Relaxed crystal structures

CuO2 (C2/c), relaxed in r2SCAN+U:
{"group": "C2/c", "cell": {"a": 6.886, "b": 3.349, "c": 5.352, "beta": 99.83}, "sites": [["Cu", "4c", 0.25, 0.25, 0], ["O", "8f", 0.1055, 0.3265, 0.2824]]}

CuO2 (Pnnm), relaxed in r2SCAN+U:
{"group": "Pnnm", "cell": {"a": 3.671, "b": 5.449, "c": 2.959}, "sites": [["Cu", "2a", 0, 0, 0], ["O", "4g", 0.1616, 0.4241, 0]]}

Cu2O(O2) (C2/c), relaxed in r2SCAN+U:
{"group": "C2/c", "cell": {"a": 4.881, "b": 3.406, "c": 12.222, "beta": 100.2}, "sites": [["Cu", "8f", 0.2523, 0.6058, 0.3529], ["O", "4e", 0, 0.2674, 0.25], ["O", "8f", 0.9567, 0.5314, 0.4415]]}

Cu3O2(O2) (P-1), relaxed in r2SCAN+U:
{"group": "P-1", "cell": {"a": 2.93, "b": 2.966, "c": 8.636, "alpha": 97.49, "beta": 87.15, "gamma": 108.23}, "sites": [["Cu", "1a", 0, 0, 0], ["Cu", "2i", 0.4362, 0.714, 0.2929], ["O", "2i", 0.8983, 0.5273, 0.1477], ["O", "2i", 0.0167, 0.0243, 0.4182]]}

Cu3O2(O2) (P-1), relaxed in HSE06:
{"group": "P-1", "cell": {"a": 2.939, "b": 2.979, "c": 8.66, "alpha": 98.06, "beta": 86.34, "gamma": 107.62}, "sites": [["Cu", "1a", 0, 0, 0], ["Cu", "2i", 0.444, 0.712, 0.2937], ["O", "2i", 0.9167, 0.5363, 0.1482], ["O", "2i", 0.0148, 0.0113, 0.4186]]}

Cu4O3(O2) (C2/c), relaxed in r2SCAN+U:
{"group": "C2/c", "cell": {"a": 4.685, "b": 3.512, "c": 22.506, "beta": 99.27}, "sites": [["Cu", "8f", 0.2579, 0.0901, 0.3071], ["Cu", "8f", 0.7586, 0.1176, 0.4202], ["O", "4e", 0, 0.4008, 0.25], ["O", "8f", 0.5154, 0.7787, 0.3644], ["O", "8f", 0.4516, 0.0372, 0.4687]]}
